Relaxed surfaces of Li2SrBr4 (P-1)

Miller indices refer to the conventional cell with roughly a = 7.4 Å, b = 7.6 Å, c = 8.0 Å, alpha = 106.5°, beta = 92.7°, gamma = 108.1°. A slab's termination, or an adsorbate's site, needn't be the most stable one. Unless it was free, the lattice is the bulk crystal's, which may come from another functional.

A (1-11) slab (24 Br, 12 Li and 6 Sr atoms), relaxed in r2SCAN:
42
Lattice="8.8119 0 0 2.3134 9.0888 0 0 0 28.8435" pbc="T T F"
Br 7.806 4.798 7.812
Br 8.919 8.743 7.816
Br 2.163 0.873 7.993
Br 3.204 5.66 8.847
Li 4.503 0.561 8.866
Sr 8.273 1.967 8.885
Li 5.634 5.015 9.023
Li 4.01 7.973 9.408
Sr 9.258 6.497 9.944
Br 5.442 2.666 10.003
Br 6.288 7.435 10.447
Li 3.274 3.571 11.039
Br 2.264 8.822 11.037
Br 9.543 3.61 11.11
Br 3.195 1.508 12.829
Br 4.06 5.259 12.882
Li 0.612 1.282 13.002
Br 8.736 6.625 13.168
Sr 5.876 7.674 13.672
Br 7.223 2.287 13.93
Li 2.162 6.265 14.297
Li 8.203 4.503 14.546
Br 3.142 8.481 14.914
Sr 4.489 3.094 15.171
Br 1.629 4.143 15.676
Li 7.439 0.397 15.842
Br 4.856 0.171 16.015
Br 6.305 5.509 15.961
Br 9.634 7.158 17.734
Br 8.1 1.945 17.806
Li 7.091 7.197 17.805
Br 4.076 3.333 18.397
Br 4.923 8.101 18.841
Sr 1.107 4.27 18.899
Li 6.355 2.795 19.436
Li 4.731 5.752 19.821
Li 3.549 1.118 19.978
Br 7.161 5.108 19.996
Sr 10.903 8.801 19.958
Br 5.888 0.806 20.851
Br 1.446 2.024 21.028
Br 2.559 5.969 21.032

A (1-10) slab (16 Br, 8 Li and 4 Sr atoms), relaxed in r2SCAN:
28
Lattice="8.0464 0 0 2.5066 8.4479 0 0 0 25.94" pbc="T T F"
Br 5.835 2.728 8.29
Br 2.359 7.449 8.325
Br 6.459 7.41 8.468
Br 2.017 3.061 8.806
Li 3.833 1.386 8.882
Li 8.006 1.53 8.863
Sr 4.36 5.294 9.132
Sr 8.535 7.303 10.771
Br 7.968 1.152 11.444
Br 6.554 5.019 11.36
Li 1.92 2.82 11.505
Br 4.078 1.229 11.733
Br 2.666 5.333 11.689
Li 6.148 2.654 12.145
Li 6.23 5.662 13.795
Br 8.3 7.087 14.207
Br 1.665 2.983 14.251
Li 2.411 5.496 14.435
Br 4.41 7.164 14.496
Br 5.823 3.297 14.58
Sr 3.842 1.013 15.169
Sr 8.018 3.022 16.808
Br 2.314 5.255 17.134
Li 4.371 6.786 17.077
Li 8.544 6.93 17.058
Br 5.918 0.906 17.472
Br 1.972 0.867 17.615
Br 6.543 5.588 17.65

A (100) slab (16 Br, 8 Li and 4 Sr atoms), relaxed in r2SCAN with the first 12 atoms held:
28
Lattice="7.6198 0 0 -2.2867 7.7146 0 0 0 28.7687" pbc="T T F"
Br 4.994 3.342 12.73
Br 1.192 4.039 12.675
Br 3.32 7.244 12.67
Br 1.717 0.169 12.919
Li 2.817 2.293 13.576
Li 1.029 6.224 14.123
Li 5.042 7.131 14.646
Li 5.541 3.348 15.192
Br -0.979 5.472 15.85
Br 3.364 2.299 16.038
Br -0.454 1.602 16.093
Br 2.751 6.111 16.099
Li 0.44 3.993 8.381
Br 1.532 6.143 8.636
Br 5.826 3.321 9.019
Br 5.209 7.167 9.294
Br 2.11 2.401 9.425
Li -0.054 7.602 9.731
Sr 3.581 4.944 10.54
Sr -0.438 1.764 11.243
Sr 1.176 3.877 17.526
Sr 4.777 0.697 18.229
Li -1.494 5.754 19.038
Br 6.248 3.24 19.344
Br 0.862 6.188 19.474
Br 2.532 2.32 19.75
Br 4.54 7.212 20.133
Li 0.298 1.648 20.387

A (101) slab (24 Br, 12 Li and 6 Sr atoms), relaxed in r2SCAN:
42
Lattice="7.6198 0 0 0.0109 11.173 0 0 0 28.6256" pbc="T T F"
Br 1.713 0.751 7.802
Br 5.565 1.506 8.059
Li 0.13 2.619 8.088
Br 5.612 7.607 8.528
Sr 7.116 10.2 9.03
Br 1.711 8.02 9.196
Br 1.355 4.297 9.426
Li 3.572 6.262 9.352
Li 7.32 6.292 9.926
Sr 3.308 1.96 10.19
Br 5.044 4.524 10.527
Li 2.762 9.273 11.054
Br 4.917 10.617 11.168
Br 1.131 11.139 11.485
Br 7.153 7.064 12.49
Br 3.347 7.578 12.839
Li 5.509 8.961 12.975
Br 3.254 2.479 13.301
Sr 4.97 5.023 13.564
Br 7.037 2.774 13.841
Li 1.056 0.742 13.965
Li 5.015 1.082 14.661
Br 6.664 10.223 14.784
Sr 1.112 7.974 15.062
Br 2.828 10.519 15.324
Li 0.573 4.037 15.651
Br 2.735 5.42 15.787
Br 6.549 5.934 16.135
Br 4.951 1.858 17.14
Br 1.165 2.38 17.458
Li 3.32 3.725 17.571
Br 1.038 8.473 18.099
Sr 2.774 11.037 18.435
Li 6.382 6.706 18.7
Br 4.727 8.701 19.2
Li 2.51 6.735 19.274
Br 4.371 4.977 19.43
Sr 6.586 2.797 19.595
Br 0.47 5.39 20.098
Li 5.952 10.379 20.538
Br 0.506 0.318 20.567
Br 4.358 1.074 20.824
